Relaxed structures: F-43m BeSe(110) on P21/c Ba2TiO4(010)

7 cells of BeSe(110) on 2 of Ba2TiO4(010), with [1-14] along [101]; the film is strained by +1.8% and −4.6% in the plane and +1.5% along its normal. The learned potential PET-MAD placed the film on the substrate, for up to three pairs of terminations. DFT then relaxed up to 6 Å on each side of the interface, with the rest of the substrate held and the rest of the film rigid, and the same atoms of each slab alone.

The interface (40 Ba, 70 Be, 80 O, 70 Se and 20 Ti atoms), relaxed in r2SCAN+rVV10:
280
Lattice="-0.6258 10.4784 0 -12.191 0 0 0 0 51.2" pbc="T T F"
O -11.806 10.224 6.599
O -5.71 10.224 6.599
Ba -10.95 2.204 6.674
Ba -4.854 2.204 6.674
Ba -10.936 6.391 7.789
Ba -4.84 6.391 7.789
O -9.658 4.056 7.852
O -3.563 4.056 7.852
O -7.302 5.83 8.003
O -1.207 5.83 8.003
O -6.814 2.823 8.094
O -0.719 2.823 8.094
Ti -11.226 9.762 8.212
Ti -5.131 9.762 8.212
O -9.74 8.732 8.443
O -3.645 8.732 8.443
Ti -7.943 4.24 8.518
Ti -1.848 4.24 8.518
O -10.182 0.936 8.912
O -4.086 0.936 8.912
Ba -7.558 0.496 9.141
Ba -1.462 0.496 9.141
O -12.539 9.038 9.252
O -6.443 9.038 9.252
O -10.805 5.982 10.238
O -4.71 5.982 10.238
Ba -8.13 7.257 10.199
Ba -2.034 7.257 10.199
Ba -10.774 3.168 10.332
Ba -4.679 3.168 10.332
O -8.109 4.382 10.312
O -2.014 4.382 10.312
O -6.211 1.44 11.649
O -0.116 1.44 11.649
Ba -11.305 9.657 11.559
Ba -5.21 9.657 11.559
O -8.654 9.712 11.696
O -2.559 9.712 11.696
Ti -11.093 6.106 12.007
Ti -4.997 6.106 12.007
O -9.144 1.958 12.114
O -3.049 1.958 12.114
O -12.505 7.197 12.351
O -6.409 7.197 12.351
Ti -7.732 0.866 12.459
Ti -1.637 0.866 12.459
O -11.399 4.468 12.763
O -5.304 4.468 12.763
O -9.56 6.692 12.805
O -3.465 6.692 12.805
Ba -7.986 4.447 12.941
Ba -1.891 4.447 12.941
Ba -10.937 2.08 14.142
Ba -4.841 2.08 14.142
Ba -7.975 8.399 14.149
Ba -1.88 8.399 14.149
O -11.458 9.768 14.063
O -5.362 9.768 14.063
O -7.454 0.71 14.229
O -1.359 0.71 14.229
Ba -10.926 6.032 15.351
Ba -4.83 6.032 15.351
O -9.352 3.786 15.487
O -3.256 3.786 15.487
O -7.513 6.011 15.528
O -1.417 6.011 15.528
Ti -11.18 9.612 15.833
Ti -5.085 9.612 15.833
O -6.407 3.281 15.941
O -0.312 3.281 15.941
O -9.768 8.521 16.178
O -3.673 8.521 16.178
Ti -7.819 4.373 16.285
Ti -1.724 4.373 16.285
O -10.248 0.772 16.59
O -4.152 0.772 16.59
O -12.712 9.025 16.631
O -6.617 9.025 16.631
Ba -7.565 0.793 16.767
Ba -1.47 0.793 16.767
O -10.815 5.949 17.889
O -4.719 5.949 17.889
Ba -10.71 3.159 17.969
Ba -4.615 3.159 17.969
Ba -8.202 7.319 17.976
Ba -2.107 7.319 17.976
O -8.097 4.529 18.056
O -2.002 4.529 18.056
Ba -11.347 9.686 19.178
Ba -5.252 9.686 19.178
O -6.2 1.453 19.314
O -0.104 1.453 19.314
O -8.664 9.707 19.355
O -2.569 9.707 19.355
Ti -11.093 6.106 19.66
Ti -4.997 6.106 19.66
O -9.144 1.958 19.768
O -3.049 1.958 19.768
O -12.497 7.206 19.968
O -6.42 7.192 20.001
Ti -7.727 0.88 20.099
Ti -1.627 0.886 20.105
O -5.332 4.474 20.414
O -9.552 6.676 20.422
Ba -1.84 4.448 20.55
O -11.339 4.476 20.499
O -3.471 6.67 20.461
Ba -7.965 4.437 20.597
Ba -8.1 8.419 21.723
O -11.429 9.693 21.74
O -5.421 9.731 21.71
Ba -4.779 2.033 21.829
Ba -1.944 8.413 21.752
O -7.492 0.777 21.871
O -1.297 0.819 21.874
Ba -10.8 1.924 21.934
O -3.031 3.782 22.774
Ba -10.973 5.588 23.019
Ba -4.797 5.76 23.025
O -1.31 6.106 23.08
O -7.539 5.972 23.222
O -9.166 3.634 23.33
Ti -11.288 9.432 23.525
Ti -5.225 9.528 23.484
O -6.325 3.419 23.586
O -10.198 7.958 23.823
O -4.003 8.18 23.78
Ti -1.932 4.622 23.943
O -9.965 0.493 24.092
O -4.056 0.648 24.067
O -0.457 3.574 24.146
Ti -7.716 4.381 24.077
O -6.934 9.199 24.126
O -0.827 9.304 24.136
Ba -1.55 1.178 24.334
Ba -7.531 1.055 24.376
O -3.037 5.377 25.174
Ba -8.236 7.421 25.259
Ba -2.235 7.711 25.428
O -7.672 4.852 25.94
Be -7.247 4.259 27.24
Se -4.983 3.87 27.649
Se -11.86 0.947 27.719
Se -8.443 2.344 27.699
Se -1.509 5.397 27.819
Se -10.427 7.033 27.801
Se -3.655 10.024 27.758
Se -7.037 8.596 27.922
Be -3.685 5.482 28.098
Be -10.507 2.576 28.188
Be -5.721 10.228 28.336
Be -1.709 1.16 28.352
Be -12.479 7.038 28.44
Be -9.144 8.65 28.452
Be -4.61 3.018 29.626
Se -7.718 5.479 29.585
Se -4.342 6.982 29.638
Be -7.96 1.494 29.66
Se -11.096 4.016 29.721
Be -1.095 4.41 29.74
Be -9.859 5.895 29.685
Be -6.567 7.337 29.718
Be -3.199 8.887 29.674
Be -12.003 10.438 29.682
Se -5.761 1.124 29.797
Se -2.375 2.583 29.785
Se -0.992 8.551 29.769
Se -9.806 10.092 29.832
Be -7.261 4.47 31.511
Se -11.856 1.061 31.572
Be -1.862 1.427 31.604
Se -8.437 2.571 31.572
Be -10.623 2.925 31.596
Se -5.059 4.071 31.565
Se -1.648 5.543 31.583
Be -3.856 5.924 31.566
Se -10.448 7.021 31.56
Be -0.452 7.406 31.618
Se -7.054 8.519 31.571
Be -9.257 8.895 31.624
Se -3.68 10.017 31.556
Be -5.877 10.407 31.604
Se -5.748 1.061 33.423
Be -7.944 1.434 33.424
Se -2.355 2.558 33.423
Be -4.55 2.931 33.424
Se -11.152 4.055 33.423
Be -1.156 4.428 33.424
Se -7.758 5.552 33.423
Be -9.954 5.925 33.424
Se -4.364 7.049 33.423
Be -6.56 7.422 33.424
Se -0.971 8.546 33.423
Be -3.166 8.919 33.424
Se -9.768 10.043 33.423
Be -11.963 10.416 33.424
Se -11.844 1.061 35.273
Be -1.848 1.434 35.274
Se -8.45 2.558 35.273
Be -10.646 2.931 35.274
Se -5.056 4.055 35.273
Be -7.252 4.428 35.274
Se -1.663 5.552 35.273
Be -3.858 5.925 35.274
Se -10.46 7.049 35.273
Be -0.464 7.422 35.274
Se -7.066 8.546 35.273
Be -9.261 8.919 35.274
Se -3.672 10.043 35.273
Be -5.868 10.416 35.274
Se -5.748 1.061 37.123
Be -7.944 1.434 37.124
Se -2.355 2.558 37.123
Be -4.55 2.931 37.124
Se -11.152 4.055 37.123
Be -1.156 4.428 37.124
Se -7.758 5.552 37.123
Be -9.954 5.925 37.124
Se -4.364 7.049 37.123
Be -6.56 7.422 37.124
Se -0.971 8.546 37.123
Be -3.166 8.919 37.124
Se -9.768 10.043 37.123
Be -11.963 10.416 37.124
Se -11.844 1.061 38.972
Be -1.848 1.434 38.973
Se -8.45 2.558 38.972
Be -10.646 2.931 38.973
Se -5.056 4.055 38.972
Be -7.252 4.428 38.973
Se -1.663 5.552 38.972
Be -3.858 5.925 38.973
Se -10.46 7.049 38.972
Be -0.464 7.422 38.973
Se -7.066 8.546 38.972
Be -9.261 8.919 38.973
Se -3.672 10.043 38.972
Be -5.868 10.416 38.973
Se -5.744 1.052 40.824
Be -7.941 1.427 40.793
Se -2.351 2.549 40.824
Be -4.548 2.924 40.793
Se -11.148 4.046 40.824
Be -1.154 4.421 40.793
Se -7.754 5.543 40.824
Be -9.951 5.918 40.793
Se -4.36 7.039 40.824
Be -6.557 7.415 40.793
Se -0.967 8.536 40.824
Be -3.163 8.912 40.793
Se -9.764 10.033 40.824
Be -11.961 10.409 40.793
Se -11.842 1.057 42.643
Se -8.448 2.554 42.643
Se -5.055 4.051 42.643
Se -1.661 5.547 42.643
Se -10.458 7.044 42.643
Se -7.064 8.541 42.643
Se -3.671 10.038 42.643
Be -1.853 1.444 42.722
Be -10.65 2.94 42.722
Be -7.256 4.437 42.722
Be -3.862 5.934 42.722
Be -0.469 7.431 42.722
Be -9.266 8.928 42.722
Be -5.872 10.425 42.722
Be -7.794 1.098 44.096
Be -4.4 2.595 44.096
Be -1.006 4.091 44.096
Be -9.804 5.588 44.096
Be -6.41 7.085 44.096
Be -3.016 8.582 44.096
Be -11.813 10.079 44.096
Se -5.707 0.967 44.644
Se -2.313 2.463 44.644
Se -11.11 3.96 44.644
Se -7.716 5.457 44.644
Se -4.323 6.954 44.644
Se -0.929 8.451 44.644
Se -9.726 9.948 44.644

The strained slab of F-43m BeSe(110) alone (70 Be and 70 Se atoms), relaxed in r2SCAN+rVV10:
140
Lattice="-0.6258 10.4784 0 -12.191 0 0 0 0 30.24" pbc="T T F"
Se -11.819 0.984 6.675
Se -8.426 2.482 6.675
Se -5.032 3.979 6.674
Se -1.639 5.473 6.675
Se -10.436 6.971 6.676
Se -7.042 8.469 6.675
Se -3.648 9.966 6.675
Be -1.716 1.115 7.223
Be -10.514 2.613 7.222
Be -7.12 4.109 7.222
Be -3.726 5.607 7.223
Be -12.524 7.102 7.224
Be -9.13 8.599 7.223
Be -5.736 10.097 7.223
Be -7.965 1.46 8.596
Be -4.571 2.958 8.595
Be -1.178 4.454 8.596
Be -9.975 5.951 8.596
Be -6.581 7.448 8.595
Be -3.187 8.945 8.596
Be -11.985 10.442 8.596
Se -5.764 1.075 8.676
Se -2.37 2.572 8.675
Se -11.168 4.069 8.675
Se -7.774 5.566 8.674
Se -4.38 7.062 8.676
Se -0.986 8.559 8.676
Se -9.783 10.056 8.676
Se -11.857 1.069 10.494
Be -1.863 1.445 10.524
Se -8.462 2.565 10.494
Be -10.66 2.942 10.524
Se -5.07 4.061 10.494
Be -7.267 4.439 10.524
Se -1.676 5.559 10.494
Be -3.873 5.935 10.524
Se -10.473 7.056 10.494
Be -0.479 7.431 10.524
Se -7.078 8.552 10.494
Be -9.276 8.929 10.524
Se -3.685 10.05 10.494
Be -5.882 10.426 10.524
Se -5.766 1.078 12.345
Be -7.961 1.451 12.346
Se -2.372 2.575 12.345
Be -4.567 2.948 12.346
Se -11.169 4.072 12.345
Be -1.174 4.445 12.346
Se -7.775 5.569 12.345
Be -9.971 5.942 12.346
Se -4.382 7.066 12.345
Be -6.577 7.439 12.346
Se -0.988 8.563 12.345
Be -3.183 8.936 12.346
Se -9.785 10.06 12.345
Be -11.981 10.433 12.346
Se -11.861 1.078 14.195
Be -1.866 1.451 14.196
Se -8.467 2.575 14.195
Be -10.663 2.948 14.196
Se -5.074 4.072 14.195
Be -7.269 4.445 14.196
Se -1.68 5.569 14.195
Be -3.875 5.942 14.196
Se -10.477 7.066 14.195
Be -0.482 7.439 14.196
Se -7.083 8.563 14.195
Be -9.279 8.936 14.196
Se -3.69 10.06 14.195
Be -5.885 10.433 14.196
Se -5.766 1.078 16.044
Be -7.961 1.451 16.045
Se -2.372 2.575 16.044
Be -4.567 2.948 16.045
Se -11.169 4.072 16.044
Be -1.174 4.445 16.045
Se -7.775 5.569 16.044
Be -9.971 5.942 16.045
Se -4.382 7.066 16.044
Be -6.577 7.439 16.045
Se -0.988 8.563 16.044
Be -3.183 8.936 16.045
Se -9.785 10.06 16.044
Be -11.981 10.433 16.045
Se -11.861 1.078 17.894
Be -1.866 1.451 17.895
Se -8.467 2.575 17.894
Be -10.663 2.948 17.895
Se -5.074 4.072 17.894
Be -7.269 4.445 17.895
Se -1.68 5.569 17.894
Be -3.875 5.942 17.895
Se -10.477 7.066 17.894
Be -0.482 7.439 17.895
Se -7.083 8.563 17.894
Be -9.279 8.936 17.895
Se -3.69 10.06 17.894
Be -5.885 10.433 17.895
Se -5.762 1.069 19.746
Be -7.958 1.444 19.715
Se -2.368 2.566 19.746
Be -4.565 2.941 19.715
Se -11.165 4.063 19.746
Be -1.171 4.438 19.715
Se -7.771 5.559 19.746
Be -9.968 5.935 19.715
Se -4.378 7.056 19.746
Be -6.574 7.432 19.715
Se -0.984 8.553 19.746
Be -3.181 8.929 19.715
Se -9.781 10.05 19.746
Be -11.978 10.426 19.715
Se -11.859 1.074 21.565
Be -1.87 1.46 21.644
Se -8.466 2.571 21.565
Be -10.667 2.957 21.644
Se -5.072 4.067 21.565
Be -7.273 4.454 21.644
Se -1.678 5.564 21.565
Be -3.88 5.951 21.644
Se -10.475 7.061 21.565
Be -0.486 7.448 21.644
Se -7.082 8.558 21.565
Be -9.283 8.945 21.644
Se -3.688 10.055 21.565
Be -5.889 10.442 21.644
Be -7.811 1.115 23.018
Be -4.418 2.612 23.018
Be -1.024 4.109 23.018
Be -9.821 5.605 23.018
Be -6.427 7.102 23.018
Be -3.034 8.599 23.018
Be -11.831 10.096 23.018
Se -5.724 0.984 23.566
Se -2.33 2.481 23.566
Se -11.127 3.977 23.566
Se -7.734 5.474 23.566
Se -4.34 6.971 23.566
Se -0.946 8.468 23.566
Se -9.743 9.965 23.566
